Relaxed structures from a DFT study of In on Al's site near the interface of amorphous Al2O3 on amorphous InGaZnO4

They can include metastable forms and reference structures, such as a clean host or a free molecule. Learned potentials proposed many of the starting structures, and made any amorphous part.

A periodic cell (Al51Ga20In21O158Zn20), relaxed in r2SCAN:
270
Lattice="11 0 0 0 11 0 0 0 25.6374" pbc="T T T"
O 7.582 9.479 0.222
O 0.29 9.917 0.238
Ga 8.309 3.756 0.311
In 2.577 3.951 0.487
Zn 6.958 0.252 0.686
Zn 3.56 0.545 0.684
O 5.714 7.183 0.657
In 9.421 9.091 1.049
Ga 5.698 5.297 1.075
O 8.972 5.336 1.089
In 3.585 7.511 1.08
O 1.399 7.72 1.137
O 5.85 3.229 1.173
In 10.955 6.145 1.173
O 3.844 5.384 1.314
O 3.084 2.21 1.636
O 9.099 2.669 1.602
Zn 0.002 2.896 1.64
O 3.353 9.812 1.588
O 0.416 0.972 1.736
Zn 1.477 9.646 1.839
O 0.937 4.479 2.18
O 5.826 0.289 2.348
O 8.794 10.609 2.445
O 9.647 7.548 2.534
Ga 5.806 2.121 2.574
O 6.399 5.553 2.86
Zn 8.451 5.819 2.947
Ga 10.368 0.306 3.076
O 4.302 7.695 3.084
Ga 2.842 2.036 3.433
Zn 8.864 2.885 3.503
O 0.4 9.732 3.486
In 4.281 9.882 3.482
O 1.053 6.722 3.709
O 7.175 2.092 3.811
O 4.596 2.689 3.883
Zn 4.981 4.701 3.967
Ga 1.338 4.878 3.975
Ga 10.736 7.987 3.971
O 2.913 0.369 4.141
In 7.377 10.927 4.119
O 9.366 4.562 4.245
Zn 2.876 7.123 4.269
In 6.042 7.322 4.275
O 1.625 3.012 4.355
O 10.11 1.473 4.471
O 6.035 9.385 4.451
O 3.203 5.193 4.573
O 7.936 6.901 4.99
Zn 1.607 10.204 5.016
O 2.964 8.848 5.104
Ga 5.696 2.434 5.503
O 6.171 4.236 5.513
O 8.768 10.071 5.46
Zn 0.122 2.964 5.657
O 10.655 8.139 5.772
O 6.555 0.892 5.918
O 0.846 4.92 5.901
In 8.285 4.992 5.949
O 5.061 6.835 6.106
In 2.781 4.07 6.405
In 9.772 0.559 6.464
O 4.124 2.351 6.584
In 8.661 8.25 6.58
Zn 0.281 6.545 6.738
O 0.826 10.763 6.704
In 3.883 8.308 6.911
O 9.7 2.646 6.995
Zn 2.724 0.944 7.082
O 1.476 2.534 7.168
Zn 5.652 5.402 7.342
O 4.138 10.407 7.29
O 9.394 6.313 7.379
O 1.756 7.698 7.566
In 6.335 10.827 7.649
O 7.414 4.442 7.768
O 7.036 8.82 7.791
Ga 0.804 9.296 7.854
O 4.016 4.528 8.038
O 8.411 0.426 8.098
In 8.064 2.561 8.473
O 6.055 1.888 8.628
Ga 4.388 2.721 8.558
O 10.098 9.068 8.58
In 0.228 3.062 8.801
Zn 8.506 5.529 9.008
O 4.197 8.333 9.024
O 3.316 1.169 9.092
O 5.947 6.118 9.243
Ga 3.866 10.229 9.201
O 1.942 9.774 9.308
O 10.922 1.115 9.488
Zn 2.28 7.64 9.54
O 9.402 3.817 9.605
In 6.309 8.15 9.648
O 5.688 10.394 9.797
O 1.782 3.905 9.883
In 9.332 10.918 9.931
Zn 1.624 0.532 10.066
Ga 9.982 7.914 10.092
O 0.498 6.949 10.235
O 8.325 7.066 10.227
Ga 4.703 5.276 10.288
O 4.532 3.414 10.392
Zn 6.094 1.276 10.536
O 8.048 1.497 10.542
O 3.213 6.404 10.717
Ga 2.854 3.01 11.189
O 9.751 9.383 11.26
In 1.229 5.352 11.422
O 2.177 1.383 11.658
In 9.185 2.819 11.676
O 3.405 9.339 11.765
O 0.062 3.581 11.947
Ga 4.246 7.491 11.934
O 5.916 8.47 11.932
O 5.451 5.904 11.983
Zn 7.582 6.265 11.988
O 5.159 1.202 12.191
Zn 5.029 10.304 12.322
O 2.776 4.25 12.535
O 8.235 4.539 12.461
O 10.122 1.083 12.771
Ga 0.958 1.209 13.013
Ga 9.79 8.997 13.071
O 8.316 7.776 13.197
O 0.413 5.884 13.301
Ga 2.349 9.137 13.294
Zn 4.329 4.902 13.4
O 0.564 8.423 13.405
O 3.298 7.361 13.475
Ga 5.871 1.999 13.645
O 7.718 2.124 13.642
Ga 6.696 8.434 13.755
O 1.643 10.762 13.899
O 5.837 3.814 13.973
In 0.027 4.046 13.982
O 6.239 10.184 14.045
Al 7.684 3.999 14.055
O 1.061 2.359 14.382
Al 0.649 7.051 14.53
O 9.479 9.965 14.587
In 9.275 1.117 14.78
O 9.247 3.582 14.98
O 7.478 5.568 15.011
O 3.135 9.206 15.113
O 5.764 7.6 15.216
O 4.146 5.689 15.335
Al 3.651 7.487 15.304
O 5.297 1.438 15.356
O 10.218 7.219 15.543
O 1.959 6.713 15.618
Al 1.98 10.431 15.649
Al 6.176 10.923 15.652
Al 5.847 5.694 15.817
O 3.078 3.396 15.85
Al 8.661 6.472 16.036
Al 9.855 8.966 16.015
Al 1.42 2.49 16.126
Al 2.468 5.041 16.099
O 7.807 0.339 16.213
O 0.676 4.252 16.155
O 2.28 0.976 16.352
Al 4.603 2.746 16.415
O 8.224 8.231 16.365
O 0.489 9.649 16.364
O 10.556 1.844 16.556
O 5.767 4.088 16.746
Al 9.774 3.507 16.752
O 5.547 9.735 16.787
Al 6.547 8.215 16.929
O 8.924 5.126 17.196
O 3.948 7.643 17.282
O 8.059 2.783 17.352
O 6.657 6.383 17.363
Al 7.272 4.316 17.643
O 2.748 10.137 17.724
Al 7.893 1.112 17.805
Al 4.21 9.287 17.848
O 4.321 1.929 17.942
O 2.531 5.223 17.862
O 1.563 2.575 18.091
Al 0.997 9.571 18.086
Al 2.653 1.036 18.172
Al 2.753 6.873 18.366
O 10.32 3.499 18.543
Al 10.893 1.764 18.638
Al 1.155 4.302 18.633
O 1.384 7.931 18.562
O 10.21 9.082 18.583
O 6.481 0.491 18.664
O 6.757 8.492 18.713
O 0.887 0.194 18.842
O 9.325 0.78 18.775
O 0.116 5.741 18.889
Al 9.463 5.043 19.234
Al 7.211 6.779 19.155
O 7.466 4.749 19.346
O 8.948 6.829 19.345
Al 10.705 7.43 19.283
Al 5.131 1.496 19.486
O 4.566 9.325 19.642
Al 9.487 10.276 19.676
Al 6.39 9.95 19.808
O 3.358 0.875 19.904
O 3.469 6.736 19.972
O 1.876 4.249 20.35
O 5.954 6.386 20.358
O 0.453 1.904 20.459
O 6.003 2.791 20.461
O 8 10.152 20.529
Al 0.976 0.191 20.731
Al 6.16 4.618 20.794
Al 4.854 7.756 20.763
O 5.581 0.339 20.9
O 2.07 9.75 20.86
O 9.776 4.708 20.962
O 0.121 7.463 21.012
Al 3.764 10.452 20.963
Al 2.955 5.466 21.075
O 10.45 10.36 21.105
Al 1.304 2.995 21.476
O 6.21 8.765 21.48
O 4.387 4.563 21.638
Al 6.608 1.649 21.827
Al 0.071 5.774 21.83
Al 1.671 8.168 21.785
O 3.623 8.256 22.019
O 1.842 6.279 22.179
Al 7.599 9.606 22.158
O 8.272 2.334 22.258
O 7.194 4.851 22.308
Al 8.874 4.185 22.4
O 1.008 0.462 22.55
O 2.701 2.45 22.498
O 0.456 3.977 22.644
O 3.876 10.928 22.773
Al 4.152 3.36 22.918
Al 10.617 10.237 22.889
O 7.002 0.098 23.027
O 9.07 9.072 23.011
O 5.619 2.39 23.133
O 9.803 5.933 23.112
Al 2.479 0.853 23.314
O 0.774 8.851 23.285
O 5.033 6.438 23.6
Al 4.156 7.91 23.643
Al 6.586 5.758 23.712
Al 9.29 7.456 23.776
Al 5.359 10.829 23.754
Al 8.709 1.715 23.879
O 10.006 0.531 24.2
O 9.32 3.538 24.207
O 7.589 7.161 24.198
Al 0.104 3.946 24.335
O 5.37 9.122 24.26
O 4.068 3.478 24.684
O 2.839 8.046 24.772
O 2.159 0.542 24.976
Al 5.721 2.645 25.025
Al 1.056 8.393 25.02
O 6.702 4.605 25.096
O 5.206 0.812 25.239
O 7.51 1.953 25.189
O 1.001 5.161 25.217
O 10.276 7.665 25.241
Al 6.569 8.22 25.207
O 0.597 2.586 25.344
Al 0.453 0.752 25.505

A periodic cell (Al51Ga20In21O158Zn20, charge +2), relaxed in r2SCAN:
270
Lattice="11 0 0 0 11 0 0 0 25.6374" pbc="T T T"
O 7.556 9.48 0.225
O 0.272 9.919 0.238
Ga 8.302 3.77 0.292
In 2.583 3.949 0.49
Zn 6.954 0.258 0.707
Zn 3.537 0.548 0.692
O 5.699 7.182 0.664
In 9.4 9.1 1.026
Ga 5.687 5.297 1.069
O 8.985 5.32 1.144
In 3.575 7.519 1.079
O 5.817 3.234 1.165
In 10.958 6.151 1.187
O 1.391 7.728 1.153
O 3.833 5.383 1.354
O 9.091 2.659 1.566
Zn 10.992 2.91 1.624
O 3.322 9.822 1.603
O 0.407 0.983 1.734
O 3.075 2.216 1.679
Zn 1.447 9.663 1.84
O 0.935 4.468 2.226
O 5.772 0.294 2.364
O 8.736 10.639 2.418
O 9.636 7.577 2.535
Ga 5.664 2.128 2.555
O 6.392 5.565 2.862
Ga 10.311 0.338 3.038
Zn 8.437 5.885 2.951
O 4.286 7.723 3.088
Zn 8.713 2.914 3.402
Ga 2.762 2.068 3.473
O 0.361 9.779 3.491
In 4.253 9.917 3.485
O 1.017 6.746 3.731
O 7.053 2.134 3.794
O 4.518 2.742 3.903
Zn 4.934 4.743 3.931
Ga 1.366 4.914 3.988
Ga 10.716 8.036 3.967
In 7.33 10.972 4.106
O 2.896 0.406 4.178
Zn 2.841 7.175 4.25
In 6.029 7.362 4.238
O 9.365 4.465 4.332
O 10.02 1.519 4.419
O 1.596 3.034 4.503
O 5.998 9.426 4.5
O 3.181 5.247 4.61
O 7.955 6.92 4.894
Zn 1.577 10.243 5.006
O 2.931 8.884 5.103
Zn 10.77 3.255 5.401
O 8.745 10.104 5.423
Ga 5.661 2.475 5.482
O 6.112 4.29 5.508
O 10.646 8.207 5.779
O 0.802 4.959 5.93
In 8.183 5.056 5.928
O 6.601 0.992 5.955
O 5.107 6.881 6.101
In 9.774 0.603 6.386
In 2.728 4.083 6.415
In 8.641 8.283 6.529
O 4.101 2.379 6.6
Zn 0.247 6.599 6.724
O 0.853 10.86 6.723
In 3.905 8.345 6.871
O 9.777 2.657 7.004
Zn 2.71 0.975 7.108
Zn 5.607 5.404 7.31
O 4.163 10.431 7.268
O 9.333 6.349 7.353
O 1.704 2.711 7.63
O 1.742 7.739 7.552
In 6.335 10.844 7.619
O 7.39 4.423 7.743
O 7.066 8.85 7.779
Ga 0.822 9.352 7.843
O 8.427 0.464 8.046
O 3.994 4.574 8.09
In 8.002 2.551 8.438
Ga 4.305 2.728 8.579
O 10.134 9.098 8.613
O 6.001 1.943 8.709
In 0.079 3.079 8.764
Zn 8.415 5.566 8.984
O 4.221 8.345 8.995
O 3.362 1.125 9.136
O 6.02 6.13 9.224
Ga 3.894 10.242 9.176
O 1.962 9.819 9.301
Zn 2.314 7.719 9.489
O 10.904 1.184 9.625
O 9.307 3.811 9.633
In 6.346 8.18 9.633
O 5.729 10.374 9.762
In 9.348 10.881 9.853
Zn 1.653 0.616 10.04
Ga 10.04 7.94 10.131
Ga 4.739 5.296 10.23
O 8.385 7.083 10.24
O 4.281 3.491 10.416
O 0.606 7.057 10.35
O 8.043 1.411 10.535
Zn 6.095 1.202 10.551
O 1.138 3.899 10.664
O 3.287 6.463 10.667
O 9.791 9.419 11.287
Ga 2.853 3.028 11.497
In 9.138 2.768 11.632
O 2.235 1.349 11.714
O 0.269 3.327 11.744
In 1.569 5.87 11.798
O 3.42 9.327 11.823
O 5.504 5.911 11.941
Ga 4.329 7.534 11.933
O 5.951 8.508 11.939
Zn 7.663 6.253 11.988
O 5.139 1.234 12.2
Zn 5.004 10.331 12.408
O 8.358 4.52 12.463
O 2.782 4.362 12.725
O 10.17 1.31 12.878
Ga 1.002 1.133 13.058
Ga 9.796 8.954 13.073
O 8.327 7.757 13.196
O 0.223 5.798 13.349
Ga 2.305 9.073 13.296
Zn 4.449 4.974 13.424
O 3.219 7.218 13.369
O 0.554 8.279 13.384
O 7.732 2.11 13.626
Ga 5.893 1.999 13.659
Ga 6.724 8.439 13.774
O 5.894 3.82 13.939
O 1.554 10.659 13.935
In 0.064 3.922 13.972
Al 7.732 4 14.05
O 6.241 10.189 14.056
O 1.286 2.386 14.31
Al 0.554 6.971 14.608
O 9.516 9.964 14.56
In 9.241 1.104 14.824
O 9.276 3.566 14.961
O 7.494 5.565 14.993
O 3.128 9.131 15.047
O 5.738 7.589 15.179
O 4.17 5.666 15.347
Al 3.646 7.432 15.295
O 5.326 1.443 15.364
O 1.955 6.649 15.564
O 10.174 7.206 15.631
Al 2.001 10.36 15.696
Al 6.168 10.913 15.673
Al 5.875 5.675 15.825
O 3.116 3.373 15.883
Al 9.83 8.977 16.031
Al 1.464 2.457 16.112
O 0.694 4.215 16.101
Al 2.479 4.999 16.099
Al 8.594 6.473 16.115
O 7.812 0.279 16.229
O 2.309 0.938 16.326
O 8.18 8.277 16.317
Al 4.629 2.728 16.447
O 0.482 9.609 16.368
O 10.594 1.824 16.464
Al 9.809 3.481 16.736
O 5.798 4.074 16.753
O 5.508 9.721 16.781
Al 6.529 8.229 16.926
O 8.923 5.07 17.193
O 8.089 2.716 17.317
O 6.721 6.403 17.316
O 3.937 7.607 17.268
Al 7.304 4.229 17.654
O 2.731 10.08 17.661
Al 7.902 1.062 17.822
O 2.521 5.197 17.856
Al 4.198 9.247 17.864
O 4.33 1.894 17.951
O 1.568 2.542 18.073
Al 0.98 9.535 18.094
Al 2.658 1.002 18.167
Al 2.752 6.84 18.377
O 10.333 3.457 18.526
O 1.38 7.896 18.556
O 10.203 9.056 18.58
O 6.483 0.46 18.667
Al 10.915 1.736 18.669
Al 1.169 4.268 18.656
O 6.749 8.475 18.706
O 0.91 0.167 18.835
O 9.354 0.745 18.76
O 0.119 5.701 18.889
Al 7.213 6.761 19.146
Al 9.466 5.009 19.231
O 7.466 4.714 19.337
O 8.95 6.799 19.306
Al 10.706 7.395 19.278
Al 5.128 1.461 19.501
O 4.555 9.293 19.642
Al 9.486 10.245 19.685
Al 6.385 9.921 19.821
O 3.356 0.825 19.894
O 3.469 6.707 19.976
O 5.954 6.359 20.337
O 1.885 4.218 20.357
O 0.466 1.881 20.459
O 5.999 2.764 20.464
O 7.998 10.137 20.534
Al 0.987 0.165 20.737
Al 6.153 4.593 20.796
Al 4.855 7.725 20.769
O 5.576 0.308 20.906
O 2.063 9.718 20.855
O 9.77 4.687 20.96
O 0.11 7.439 21.007
Al 3.76 10.411 20.978
Al 2.953 5.445 21.087
O 10.455 10.343 21.103
Al 1.303 2.974 21.492
O 6.215 8.739 21.471
O 4.389 4.548 21.642
Al 6.603 1.627 21.836
Al 0.064 5.757 21.833
Al 1.658 8.147 21.788
O 3.623 8.245 22.016
O 1.836 6.264 22.18
Al 7.593 9.591 22.166
O 8.265 2.323 22.264
O 7.187 4.84 22.307
Al 8.864 4.169 22.4
O 2.701 2.434 22.505
O 1.009 0.445 22.551
O 0.454 3.966 22.648
O 3.869 10.91 22.78
Al 4.149 3.347 22.922
Al 10.611 10.226 22.89
O 6.993 0.084 23.033
O 9.067 9.065 23.016
O 5.61 2.371 23.14
O 9.799 5.918 23.116
Al 2.477 0.838 23.32
O 0.764 8.835 23.287
O 5.027 6.431 23.603
Al 4.145 7.901 23.645
Al 6.584 5.755 23.708
Al 9.288 7.446 23.776
Al 5.35 10.821 23.767
Al 8.697 1.705 23.886
O 10.002 0.529 24.201
O 9.314 3.536 24.215
O 7.585 7.158 24.202
Al 0.099 3.951 24.339
O 5.357 9.112 24.26
O 4.064 3.477 24.688
O 2.827 8.036 24.776
O 2.148 0.541 24.983
Al 5.71 2.627 25.025
Al 1.045 8.388 25.023
O 6.71 4.618 25.108
O 7.494 1.95 25.191
O 0.995 5.155 25.243
O 10.269 7.654 25.248
Al 6.556 8.213 25.205
O 5.191 0.804 25.255
O 0.596 2.591 25.348
Al 0.439 0.755 25.497

A periodic cell (Al51Ga20In21O158Zn20, charge +2), relaxed in r2SCAN:
270
Lattice="11 0 0 0 11 0 0 0 25.6374" pbc="T T T"
O 7.574 9.491 0.238
Ga 8.31 3.765 0.31
O 0.288 9.936 0.255
In 2.589 3.968 0.49
O 5.706 7.19 0.65
Zn 6.985 0.272 0.718
Zn 3.564 0.562 0.699
In 9.417 9.114 1.045
Ga 5.704 5.31 1.067
O 8.986 5.342 1.092
In 3.591 7.526 1.081
O 5.86 3.253 1.176
In 10.961 6.168 1.19
O 1.408 7.74 1.163
O 3.851 5.392 1.354
O 9.097 2.679 1.61
Zn 10.997 2.925 1.637
O 3.336 9.845 1.619
O 3.096 2.232 1.655
O 0.426 1.001 1.751
Zn 1.462 9.669 1.853
O 0.931 4.494 2.209
O 5.814 0.315 2.382
O 8.753 10.665 2.421
O 9.615 7.585 2.546
Ga 5.763 2.153 2.572
O 6.398 5.589 2.862
Zn 8.443 5.85 2.924
Ga 10.326 0.358 3.05
O 4.295 7.73 3.088
Ga 2.817 2.073 3.442
Zn 8.823 2.934 3.486
O 0.351 9.777 3.487
In 4.256 9.921 3.5
O 0.991 6.751 3.733
O 7.13 2.153 3.824
O 4.568 2.747 3.887
Zn 4.931 4.759 3.916
Ga 1.305 4.91 3.989
Ga 10.693 8.038 3.984
In 7.33 10.966 4.098
O 2.92 0.429 4.203
Zn 2.824 7.169 4.211
O 9.348 4.591 4.256
In 6.03 7.364 4.259
O 1.636 3.045 4.42
O 10.09 1.527 4.461
O 5.989 9.431 4.521
O 3.17 5.251 4.579
O 7.923 6.949 4.983
Zn 1.572 10.263 4.979
O 2.903 8.882 5.075
O 8.735 10.081 5.405
Ga 5.688 2.492 5.473
O 6.114 4.31 5.512
Zn 0.101 3.015 5.675
O 10.639 8.197 5.802
O 6.58 0.979 5.938
O 0.815 4.942 5.914
In 8.234 5.043 5.92
O 5.062 6.872 6.098
In 9.739 0.579 6.38
In 2.771 4.112 6.385
O 4.115 2.401 6.591
In 8.627 8.278 6.556
Zn 0.233 6.561 6.718
O 0.8 10.826 6.685
In 3.849 8.328 6.849
Zn 2.694 0.987 7.029
O 9.732 2.644 7.053
O 4.109 10.438 7.232
O 1.488 2.615 7.254
Zn 5.604 5.401 7.291
O 9.348 6.33 7.386
O 1.734 7.707 7.527
In 6.288 10.831 7.593
O 7.396 4.406 7.736
O 7.043 8.858 7.801
Ga 0.776 9.301 7.755
O 8.386 0.433 8.018
O 3.962 4.56 8.093
In 8.007 2.527 8.405
O 10.084 9.068 8.54
Ga 4.341 2.717 8.552
O 6.009 1.898 8.663
In 0.154 3.034 8.808
Zn 8.397 5.536 8.977
O 4.165 8.349 8.968
O 3.259 1.178 9.079
Ga 3.818 10.255 9.121
O 5.967 6.123 9.193
O 1.904 9.798 9.247
Zn 2.271 7.715 9.482
O 10.861 1.147 9.649
In 6.267 8.17 9.613
O 9.298 3.766 9.687
O 5.624 10.381 9.745
In 9.313 10.827 9.788
Ga 9.977 7.886 10.03
Zn 1.593 0.526 10.081
Ga 4.689 5.276 10.197
O 0.53 6.991 10.233
O 8.326 7.047 10.216
O 1.367 3.832 10.319
O 4.4 3.436 10.387
Zn 6.032 1.184 10.521
O 7.985 1.309 10.532
O 3.232 6.445 10.655
O 9.768 9.361 11.212
Ga 2.809 3.011 11.281
In 1.422 5.591 11.508
In 8.922 2.795 11.571
O 2.159 1.355 11.703
O 3.318 9.299 11.801
O 5.467 5.898 11.907
Zn 7.534 6.222 11.941
Ga 4.259 7.511 11.9
O 5.875 8.511 11.896
O 5.034 1.208 12.151
Zn 4.913 10.308 12.347
O 8.351 4.545 12.509
O 2.771 4.305 12.583
O 10.295 1.837 12.844
Ga 9.761 8.777 12.957
Ga 1.061 1.156 13.143
O 8.229 7.699 13.126
O 0.21 5.557 13.218
O 0.529 8.129 13.266
Ga 2.249 9.01 13.297
O 7.595 2.113 13.425
Zn 4.337 5.009 13.415
O 3.312 7.238 13.43
Ga 5.726 2.044 13.588
Ga 6.655 8.438 13.726
O 5.827 3.843 13.927
O 1.401 10.584 13.917
In 10.914 3.748 14.03
O 6.173 10.195 14.014
Al 7.657 4.008 14.066
O 1.389 2.425 14.355
Al 0.525 6.791 14.45
O 9.459 9.881 14.373
In 8.915 0.968 14.538
O 9.137 3.414 15.04
O 7.464 5.557 15.002
O 3.073 9.162 15.043
O 5.764 7.615 15.198
O 5.23 1.47 15.305
Al 3.612 7.457 15.297
O 4.159 5.691 15.377
O 10.12 7.135 15.425
O 1.905 6.622 15.479
Al 6.021 10.914 15.634
Al 1.9 10.353 15.697
O 10.455 0.761 15.88
O 3.141 3.424 15.934
Al 5.86 5.717 15.854
Al 9.864 8.935 15.856
O 0.644 4.209 16.094
Al 2.463 5.042 16.103
Al 8.581 6.475 16.091
O 7.652 0.311 16.159
Al 1.572 2.513 16.162
O 2.287 0.926 16.34
O 8.248 8.289 16.335
O 0.492 9.428 16.377
Al 4.646 2.747 16.468
O 10.767 1.912 16.694
Al 9.761 3.517 16.786
O 5.816 4.087 16.765
O 5.469 9.716 16.784
Al 6.578 8.28 16.926
O 8.91 5.089 17.19
O 6.73 6.444 17.322
O 3.883 7.61 17.261
O 8.109 2.705 17.367
Al 7.311 4.219 17.683
O 2.703 10.078 17.69
Al 7.897 1.024 17.782
O 4.353 1.867 17.943
O 2.485 5.229 17.857
Al 4.169 9.239 17.876
O 1.634 2.581 18.132
Al 0.954 9.516 18.128
Al 2.658 0.983 18.192
Al 2.748 6.85 18.418
O 10.343 3.476 18.555
O 1.389 7.897 18.634
O 6.496 0.448 18.676
O 9.36 0.745 18.735
Al 10.935 1.756 18.736
Al 1.18 4.289 18.706
O 6.785 8.508 18.705
O 10.237 9.062 18.701
O 0.911 0.182 18.852
O 0.115 5.713 18.936
Al 7.226 6.791 19.151
Al 9.469 5.023 19.294
Al 10.709 7.408 19.347
O 7.487 4.714 19.354
O 8.953 6.802 19.355
Al 5.141 1.45 19.509
O 4.567 9.283 19.647
Al 9.492 10.278 19.719
Al 6.399 9.93 19.834
O 3.374 0.814 19.906
O 3.495 6.702 19.998
O 5.97 6.365 20.332
O 1.902 4.243 20.394
O 0.484 1.9 20.494
O 6.008 2.765 20.466
O 8.003 10.169 20.559
Al 0.996 0.175 20.767
Al 6.167 4.598 20.804
Al 4.876 7.729 20.785
O 5.587 0.306 20.919
O 2.058 9.726 20.875
O 9.791 4.68 21.006
Al 3.767 10.394 21.001
Al 2.977 5.459 21.126
O 0.11 7.435 21.074
O 10.447 10.399 21.145
Al 1.333 2.987 21.525
O 6.24 8.738 21.474
O 4.414 4.551 21.656
Al 6.619 1.627 21.84
Al 1.664 8.162 21.818
Al 0.091 5.755 21.886
O 3.644 8.29 22.018
O 1.87 6.29 22.215
Al 7.609 9.598 22.183
O 8.275 2.329 22.272
O 7.196 4.851 22.313
Al 8.863 4.17 22.429
O 2.731 2.438 22.517
O 1.029 0.464 22.575
O 0.503 3.991 22.679
O 3.887 10.919 22.799
Al 4.175 3.35 22.935
Al 10.622 10.247 22.922
O 7.014 0.093 23.048
O 9.082 9.072 23.035
O 5.631 2.369 23.149
O 9.817 5.914 23.16
Al 2.5 0.849 23.341
O 0.781 8.861 23.309
O 5.037 6.457 23.572
Al 4.163 7.931 23.649
Al 6.588 5.772 23.71
Al 9.302 7.453 23.795
Al 5.371 10.843 23.782
Al 8.71 1.709 23.893
O 10.015 0.54 24.221
O 9.328 3.532 24.218
O 7.594 7.17 24.206
O 5.38 9.132 24.267
Al 0.104 3.972 24.359
O 4.086 3.491 24.697
O 2.846 8.059 24.784
O 2.165 0.555 25.001
Al 5.732 2.647 25.037
Al 1.062 8.408 25.04
O 6.71 4.621 25.097
O 7.517 1.962 25.205
O 1.011 5.18 25.245
Al 6.576 8.23 25.212
O 5.217 0.821 25.271
O 10.286 7.675 25.262
O 0.607 2.609 25.36
Al 0.459 0.773 25.517
